Relaxed structures: amorphous Ge57Si14La10Te19 oxide

A learned potential made each cell by melting and quenching, and DFT then relaxed it at 0 K.

A cell of the glass, with its volume free (Ge19La4O66Si5Te6), relaxed in r2SCAN+rVV10:
100
Lattice="11.4805 0 0 0 11.4805 0 0 0 11.4805" pbc="T T T"
Te 1.074 5.267 0.132
O 11.239 8.108 0.194
O 7.967 0.669 0.385
O 10.717 0.013 0.552
O 9.956 2.731 0.638
O 4.216 10.664 0.82
Ge 5.658 4.03 0.91
O 2.798 4.75 0.852
O 8.669 7.106 0.851
O 1.625 9.871 1.046
La 5.731 0.713 1.183
Si 7.469 8.196 1.175
O 6.054 5.655 1.286
Te 9.408 1.057 1.455
O 7.089 3.138 1.511
O 0.114 4.886 1.713
O 8.243 9.499 1.848
Si 3.026 10.25 1.826
O 4.484 3.226 2.023
Te 8.465 4.366 2.112
O 1.059 2.543 2.533
Ge 3.286 4.496 2.511
O 6.595 7.782 2.485
O 2.79 0.229 2.658
O 3.389 9.065 2.826
Ge 6.011 6.258 3.106
O 0.657 7.365 3.078
O 6.407 0.664 3.22
O 9.089 3.022 3.224
O 4.245 5.82 3.171
Ge 0.363 4.034 3.317
Ge 1.666 1.214 3.519
O 7.322 5.041 3.546
Ge 8.65 9.108 3.561
O 2.029 4.67 3.739
O 9.062 7.381 3.727
O 10.318 9.664 3.765
O 10.453 5.135 3.874
Ge 10.74 6.91 3.935
O 0.199 0.437 4.024
La 2.611 7.617 4.279
O 7.525 9.689 4.697
O 5.766 6.945 4.806
Ge 6.8 0.666 4.883
Ge 11.425 10.406 4.869
O 8.608 0.623 5.01
O 2.428 1.901 5.027
O 11.406 3.177 4.961
O 1.416 9.592 5.255
O 6.851 2.402 5.538
La 8.916 3.667 5.508
O 11.342 7.138 5.628
O 5.83 4.579 5.936
O 3.808 9.051 5.898
Ge 1.271 2.795 6.024
O 5.767 11.473 6.076
O 3.657 6.053 6.189
Si 5.318 6.129 6.151
La 6.135 9.194 6.46
O 10.772 10.82 6.456
Ge 9.204 0.089 6.557
O 9.275 5.588 6.729
O 1.649 4.321 6.772
Te 5.466 2.959 6.882
O 9.437 8.389 7.13
Te 2.616 9.879 7.081
O 9.55 1.737 7.198
Te 10.524 6.816 7.325
O 0.713 1.844 7.385
O 5.86 6.918 7.399
Ge 2.98 5.128 7.565
O 8.185 10.613 7.582
O 1.757 8.336 7.771
O 6.885 3.361 8.115
O 4.243 4.048 8.085
Si 10.81 2.031 8.214
O 3.9 9.332 8.508
Ge 8.725 9.147 8.638
O 10.505 3.51 8.781
O 2.383 6.115 8.843
O 6.996 8.744 8.761
Ge 3.061 7.814 9.148
O 10.786 1.028 9.455
O 9.397 7.605 9.47
Ge 6.949 4.236 9.677
O 7.11 5.96 9.796
Ge 6.229 7.495 9.777
O 4.556 7.141 9.894
O 9.226 10.16 9.999
O 0.602 10.069 10.081
Ge 10.669 11.039 10.348
O 8.396 3.665 10.425
Ge 10.194 3.699 10.546
O 5.601 3.586 10.694
O 2.193 8.079 10.656
O 0.596 3.625 10.825
O 10.412 5.508 10.894
Ge 9.868 7.188 11.081
O 6.646 8.386 11.299
Si 1.068 9.032 11.273

A cell of the glass, with its volume free (Ge20La2O67Si5Te7), relaxed in r2SCAN+rVV10:
101
Lattice="11.3588 0 0 0 11.3588 0 0 0 11.3588" pbc="T T T"
O 1.078 0.44 0.283
O 5.877 0.539 0.348
Si 1.943 1.822 0.522
O 7.317 5.218 0.535
Te 4.271 11 0.467
O 1.438 6.684 0.679
O 0.967 9.255 0.728
O 7.629 2.529 0.866
Si 8.932 7.377 0.908
O 5.578 9.554 1.322
Si 0.668 10.72 1.438
O 9.275 8.883 1.453
Si 1.683 8.007 1.599
O 3.267 8.282 1.561
O 5.525 6.662 1.84
O 10.529 10.998 1.89
O 2.068 2.007 2.158
Ge 4.878 8.221 2.192
O 7.852 10.933 2.161
Ge 6.945 5.705 2.297
O 8.57 6.533 2.269
O 4.181 0.434 2.366
La 6.537 1.568 2.535
O 1.779 10.839 2.623
O 6.425 4.094 2.928
Si 2.702 0.755 3.02
O 1.013 8.043 3.009
Te 9.193 9.962 3.115
Te 10.231 2.404 3.774
O 7.68 8.685 3.814
O 8.504 1.84 3.885
O 4.748 8.718 3.887
O 6.952 6.138 4.138
O 10.096 8.064 4.217
O 11.101 0.877 4.413
Ge 8.556 7.144 4.518
O 2.829 0.993 4.583
O 0.9 6.026 4.613
Ge 6.186 4.416 4.701
O 9.444 5.574 4.744
Ge 0.59 7.955 4.748
O 5.856 11.233 4.692
O 5.59 2.561 4.767
O 0.591 9.789 4.975
O 4.667 5.205 5.129
Te 5.844 9.378 5.252
O 2.41 8.002 5.384
O 10.245 3.2 5.497
O 2.474 3.423 5.771
Ge 0.118 11.187 5.812
Ge 5.577 1.22 5.885
O 7.322 4.037 6.004
Ge 9.014 4.424 5.966
Ge 2.574 1.721 6.2
O 8.071 7.373 6.254
O 4.282 9.837 6.315
Ge 3.614 4.635 6.394
Te 0.655 5.638 6.414
O 0.085 7.418 6.567
O 9.984 10.865 6.726
O 1.162 0.878 6.775
Ge 2.884 8.843 6.778
O 4.145 1.288 6.902
O 6.831 0.732 6.998
O 2.52 5.845 7.04
O 9.577 4.952 7.547
O 4.758 4.134 7.632
O 1.509 9.724 7.573
O 9.015 2.348 7.73
Ge 7.863 7.603 7.933
O 6.329 8.518 7.966
Ge 7.758 1.338 8.338
Ge 9.738 10.238 8.322
O 3.452 8.323 8.43
O 2.538 2.695 8.475
O 9.126 8.638 8.631
O 0.066 2.979 8.696
Ge 9.822 3.612 8.697
O 7.649 6.249 8.992
O 8.466 11.223 9.09
Ge 5.051 8.498 9.186
Te 4.286 3.226 9.27
O 11.085 10.479 9.443
O 0.682 7.914 9.509
Te 1.425 9.627 9.477
O 6.892 2.059 9.624
Ge 1.436 3.722 9.598
O 0.464 5.268 9.631
O 3.115 4.513 10.018
O 5.262 10.009 10.032
O 6.04 4.438 10.078
O 9.017 3.905 10.2
O 5.169 7.104 10.247
Ge 6.666 6.197 10.487
Ge 0.348 6.616 10.694
Ge 7.407 3.417 10.783
O 3.415 1.504 11.246
O 1.186 3.059 11.226
O 7.628 7.702 11.304
La 7.511 10.232 11.307
O 10.105 6.77 11.356

A cell of the glass, with its volume free (Ge19La4O66Si5Te6), relaxed in r2SCAN+rVV10:
100
Lattice="11.1621 0 0 0 11.1621 0 0 0 11.1621" pbc="T T T"
Ge 4.262 9.52 0.065
O 8.272 0.974 0.388
O 10.519 3.413 0.512
O 7.111 7.374 0.453
O 2.533 9.489 0.461
La 1.727 7.164 0.624
Te 8.895 8.052 0.975
O 5.434 10.495 1.039
O 11.125 8.942 1.086
Te 5.432 6.362 1.168
O 4.434 8.01 1.209
Te 0.782 10.594 1.242
Ge 10.192 4.484 1.835
O 8.57 5.131 1.897
O 0.194 5.786 1.941
Si 8.716 0.73 1.969
O 3.64 5.826 2.041
O 10.217 0.162 2.054
O 5.374 1.903 2.102
O 7.656 10.853 2.602
O 8.44 2.163 2.675
Ge 6.028 10.228 2.673
O 6.341 6.014 2.793
O 1.629 10.265 2.916
O 6.364 8.558 3.07
O 1.463 7.596 3.226
O 2.947 1.96 3.445
O 10.489 3.724 3.435
Ge 8.049 5.819 3.532
O 4.673 4.031 3.746
Ge 3.435 5.361 3.749
Ge 0.435 6.171 3.762
Te 4.85 2.154 3.863
O 1.728 4.94 3.945
O 9.727 6.543 3.915
O 4.947 10.826 3.933
Si 1.518 9.039 4.009
Ge 9.024 3 4.098
O 7.882 4.291 4.486
O 0.505 0.761 4.725
Si 6.664 8.32 4.66
O 0.052 9.141 4.705
Ge 2.076 1.495 4.912
O 7.27 6.821 4.923
O 2.764 9.149 5.003
O 7.884 9.36 4.965
O 4.065 6.223 5.083
O 9.204 1.857 5.386
Ge 4.183 10.068 5.527
O 0.433 6.579 5.604
O 5.406 8.718 5.575
O 3.298 0.535 5.711
Ge 10.491 0.86 6.015
O 1.784 2.868 5.995
Te 10.393 8.05 6.075
La 5.75 5.139 6.188
O 4.49 3.21 6.372
O 6.956 0.319 6.5
Ge 7.976 10.085 6.551
O 9.685 10.586 6.562
O 7.111 2.961 6.726
O 9.922 4.097 6.671
Ge 3.059 2.909 7.222
O 0.463 8.836 7.262
O 4.493 10.226 7.332
O 0.044 1.452 7.5
Te 0.092 5.162 7.541
Ge 8.448 3.718 7.633
O 7.987 8.857 7.736
Ge 7.025 1.468 7.84
O 10.117 6.607 7.826
O 2.86 8.15 7.962
O 7.673 5.161 8.123
O 5.449 6.593 8.072
O 2.768 1.48 8.254
O 2.729 4.277 8.302
Ge 4.107 0.325 8.444
O 5.38 1.627 8.514
Si 1.451 8.771 8.547
O 8.434 2.315 8.722
Ge 4.173 7.427 8.84
O 1.657 10.407 8.889
Ge 0.593 0.662 8.953
La 7.806 7.177 9.14
O 7.315 0.125 9.184
O 10.744 4.239 9.197
O 1.007 7.853 9.75
O 10.387 11.046 9.807
O 4.975 8.621 9.854
Ge 3.244 4.496 9.976
O 0.894 1.995 10.077
O 3.48 6.266 10.085
Ge 8.696 11.036 10.196
O 4.182 11.128 10.176
Si 0.386 3.496 10.419
O 4.495 3.541 10.606
O 1.674 4.428 10.846
O 8.458 9.391 10.802
O 9.634 6.932 10.897
La 5.734 1.646 11.054

A cell of the glass, with its volume free (Ge19La4O66Si4Te7), relaxed in r2SCAN+rVV10:
100
Lattice="11.6497 0 0 0 11.6497 0 0 0 11.6497" pbc="T T T"
O 1.381 2.319 0.384
O 0.086 11.462 0.373
Te 6.291 4.689 0.605
O 4.731 10.353 0.61
Ge 4.155 0.316 0.825
O 8.011 3.728 0.823
La 0.201 4.489 0.944
Ge 3.979 8.814 0.938
O 9.669 6.465 1.077
O 10.455 2.458 1.187
Ge 0.681 8.265 1.193
O 2.727 4.489 1.409
O 5.405 1.368 1.502
O 2.304 8.945 1.489
Te 0.87 0.967 1.566
O 2.66 0.219 1.667
O 0.761 6.675 1.928
O 5.183 8.008 1.937
O 10.843 8.958 1.923
O 8.258 1.19 1.982
Ge 8.966 2.834 2.006
Ge 9.588 7.747 2.351
O 7.898 8.274 2.387
Ge 6.656 0.837 2.608
O 6.481 10.811 2.921
Si 6.413 7.914 3.016
Ge 2.912 4.197 3.098
O 2.019 2.665 3.345
O 11.487 4.667 3.307
O 4.537 3.649 3.532
O 9.016 3.742 3.476
O 6.435 6.349 3.483
O 10.154 7.026 3.81
O 6.43 1.803 4.029
Te 0.444 6.321 4.131
O 2.307 5.405 4.181
O 6.073 8.705 4.416
O 4.46 11.219 4.453
Si 5.566 3.045 4.599
O 11.167 2.28 4.655
Ge 10.362 3.908 4.665
Ge 6.163 10.455 4.67
O 1.766 0.355 4.79
Ge 1.229 2.059 4.77
O 6.633 4.127 5.066
Ge 6.806 5.84 5.138
O 7.877 10.898 5.148
O 11.099 5.29 5.608
O 8.369 6.196 5.655
O 2.697 9.603 5.667
Te 3.236 11.404 5.875
O 4.938 2.503 6.04
O 9.204 3.349 5.983
O 11.643 8.33 6.15
O 1.843 2.636 6.267
O 5.547 6.358 6.306
O 5.854 10.616 6.585
Ge 1.395 9.069 6.805
Ge 7.526 11.223 6.844
O 7.451 1.347 7.052
La 9.714 7.212 7.05
O 2.047 5.075 7.207
Ge 6.098 2.444 7.359
Te 5.654 7.934 7.381
O 7.456 8.152 7.491
Si 1.649 3.523 7.603
O 1.111 10.612 7.618
O 2.399 7.948 7.747
Te 9.009 3.248 7.795
O 7.154 3.809 7.839
Te 10.714 10.968 7.769
O 8.656 10.716 8.041
O 0.05 3.533 8.097
O 9.588 5.008 8.263
Ge 1.869 6.398 8.318
O 0.121 6.448 8.641
O 5.238 1.879 8.739
O 2.612 2.948 8.714
O 10.761 9.232 8.669
O 5.47 6.994 9.063
O 10.762 0.448 9.205
Ge 11.239 4.835 9.277
O 3.028 6.058 9.594
O 9.43 7.323 9.949
Si 4.361 6.756 10.229
Ge 5.839 1.672 10.385
O 0.958 4.629 10.399
Ge 10.417 8.769 10.366
O 7.326 0.915 10.603
O 10.094 4.72 10.73
La 3.069 3.569 10.763
O 4.192 1.144 10.913
O 5.745 3.379 10.967
O 3.962 8.114 10.991
O 7.308 5.848 11.118
Ge 9.044 6.085 11.129
O 0.286 8.208 11.11
La 9.535 0.419 11.25
O 9.411 9.861 11.187
O 4.773 5.61 11.288

A cell of the glass, with its volume free (Ge20La4O68Si5Te6), relaxed in r2SCAN+rVV10:
103
Lattice="11.4021 0 0 0 11.4021 0 0 0 11.4021" pbc="T T T"
O 6.02 4.353 0.177
O 3.435 6.321 0.156
Ge 3.609 10.583 0.241
O 10.401 10.84 0.186
Ge 10.416 1.178 0.321
Ge 7.324 2.861 0.338
Ge 1.885 5.511 0.38
O 9.772 5.78 0.498
O 8.861 1.882 0.615
O 3.837 2.339 0.745
O 0.805 6.82 1.028
O 7.809 10.017 1.093
O 10.265 8.346 1.16
O 2.147 11.019 1.208
O 5.007 10.659 1.286
Si 10.642 6.742 1.474
O 0.109 1.523 1.699
O 2.15 4.439 1.746
Ge 6.284 9.75 1.989
O 7.264 3.135 2.073
Ge 3.389 3.281 2.126
O 5.872 8.047 2.053
Te 9.416 9.824 2.114
Ge 1.559 0.778 2.402
O 10.367 6.139 2.936
O 2.573 2.04 3.049
O 5.63 1.195 3.079
O 4.761 3.883 3.068
O 8.628 8.533 3.191
Te 5.052 6.753 3.252
Te 9.058 3.132 3.371
Ge 6.114 2.823 3.479
O 8.851 1.365 3.629
O 2.828 6.726 3.55
O 6.63 10.291 3.637
O 1.364 11.389 4
O 7.413 3.736 4.347
O 11.183 8.373 4.277
O 6.496 6.36 4.435
Ge 5.744 0.182 4.574
Ge 10.639 6.7 4.576
O 4.823 8.201 4.571
O 2.742 4.346 4.705
Si 2.247 5.892 4.772
O 4.164 10.832 4.783
O 0.64 5.779 5.121
O 9.833 3.626 5.205
La 7.599 8.635 5.22
Ge 2.641 0.121 5.265
O 2.24 9.254 5.283
O 6.04 1.85 5.361
O 0.811 2.46 5.577
O 9.234 6.628 5.565
O 3.328 1.694 5.754
Ge 3.563 8.23 5.814
Te 0.309 9.357 5.838
Ge 2.407 3.147 5.915
O 10.019 1.109 6.104
Si 10.688 2.58 6.082
O 2.898 6.61 6.131
O 6.559 10.736 6.054
La 7.445 5.29 6.349
O 9.408 9.901 6.316
O 4.995 3.708 6.811
Si 6.104 2.492 6.884
O 1.972 11.126 6.927
O 0.283 7.931 6.962
Si 9.626 11.292 7.092
O 7.549 3.13 7.203
O 6.745 7.489 7.202
O 4.218 8.813 7.322
O 2.47 3.944 7.475
O 10.863 3.072 7.641
Ge 6.691 11.234 7.744
O 5.725 1.279 7.923
O 8.365 0.285 8.036
O 10.916 11.202 8.136
Ge 5.671 8.363 8.243
Ge 4.175 4.339 8.342
La 1.021 5.936 8.255
Te 1.21 0.702 8.4
O 5.952 4.963 8.7
O 3.442 5.857 8.827
O 6.337 9.911 8.786
O 9.919 4.856 9.015
Te 9.509 2.951 9.074
O 3.991 2.96 9.426
O 1.949 7.733 9.385
O 10.629 7.396 9.676
O 1.548 10.913 9.709
O 5.205 7.686 9.786
O 7.812 6.542 10.046
Ge 3.503 7.344 10.114
O 10.904 2.132 10.234
Ge 6.742 5.152 10.223
Ge 9.539 6.19 10.203
O 3.996 0.31 10.348
O 1.1 4.946 10.375
O 8.145 3.883 10.467
Ge 4.628 1.923 10.658
La 0.591 9.052 10.758
O 6.354 1.684 10.873
O 3.13 8.99 11.164

A cell of the glass, with its volume free (Ge20La2O67Si5Te7), relaxed in r2SCAN+rVV10:
101
Lattice="11.5949 0 0 0 11.5949 0 0 0 11.5949" pbc="T T T"
O 2.81 6.15 0.161
Si 4.73 2.87 0.408
O 8.786 1.335 0.711
Ge 10.554 1.362 0.71
Ge 7.688 2.693 0.665
O 4.258 8.305 0.951
O 7.661 9.466 1.156
O 6.067 2.478 1.274
O 3.645 3.635 1.302
O 8.687 6.949 1.337
O 11.094 2.905 1.379
O 4.81 10.941 1.357
Ge 10.045 4.324 1.515
Ge 3.506 9.766 1.627
Te 9.634 8.601 1.724
O 8.382 3.865 1.791
O 11.005 0.125 1.857
O 1.75 9.772 1.881
O 1.604 4.932 2.531
O 11.376 7.756 2.657
Ge 2.94 3.861 2.846
O 10.501 5.202 2.956
Ge 0.859 9.035 3.24
La 6.504 9.527 3.168
O 2.27 2.31 3.361
O 4.097 9.511 3.389
Ge 10.452 0.022 3.504
O 8.621 8.375 3.486
O 8.738 11.534 3.755
O 4.186 4.485 3.927
Te 0.436 5.672 3.982
O 11.402 10.222 4.064
O 2.062 8.191 4.21
O 11.156 1.339 4.443
Ge 0.992 2.321 4.559
Te 8.374 6.773 4.797
Si 3.222 9.245 4.792
O 0.44 3.951 4.873
O 6.544 7.598 4.908
O 6.721 10.569 5.134
O 10.55 6.29 5.319
O 2.459 10.517 5.32
Te 7.526 0.592 5.436
Ge 4.568 4.386 5.635
O 6.083 3.549 5.946
O 4.218 8.588 5.891
O 1.738 1.549 5.951
O 9.023 7.996 6.137
O 9.254 0.449 6.349
Ge 5.477 7.463 6.332
O 0.097 8.625 6.266
O 3.248 3.587 6.426
O 7.748 5.792 6.446
O 4.605 5.945 6.397
Si 10.581 7.525 6.472
La 0.577 10.839 6.628
O 4.194 1.129 6.963
Si 2.913 2.09 6.96
O 8.596 3.129 7.119
Ge 7.271 4.269 7.062
O 6.884 0.409 7.311
Ge 9.382 1.672 7.65
O 0.41 4.446 7.612
O 11.138 1.849 7.714
O 6.239 7.816 7.845
O 10.829 6.794 7.916
Ge 5.414 0.763 8.186
Te 1.06 6.114 8.255
O 2.178 2.147 8.402
O 2.198 10.432 8.423
Ge 0.629 2.963 8.582
O 6.589 4.7 8.625
O 10.994 10.534 8.639
O 5.836 2.281 8.922
O 8.945 1.036 9.201
O 2.38 4.882 9.38
O 4.725 11.287 9.362
Ge 6.651 7.568 9.531
Si 6.291 3.566 9.752
O 2.947 8.209 9.832
Ge 10.121 11.426 9.781
O 8.153 6.703 9.944
O 0.414 6.253 10.074
O 6.715 9.224 10.067
Te 1.804 9.754 10.052
O 0.305 3.346 10.222
O 5.349 6.767 10.396
O 7.651 3.336 10.629
O 11.245 0.742 10.83
O 5.13 3.922 10.826
O 9.203 10.455 10.889
Te 1.448 4.887 11.042
Ge 3.866 7.351 11.113
O 6.55 0.138 11.215
Ge 9.329 6.674 11.246
Ge 7.512 10.286 11.202
Ge 4.734 11.547 11.164
O 3.117 10.524 11.277
O 4.055 1.555 11.377
O 10.137 5.12 11.539
O 10.373 8.062 11.467
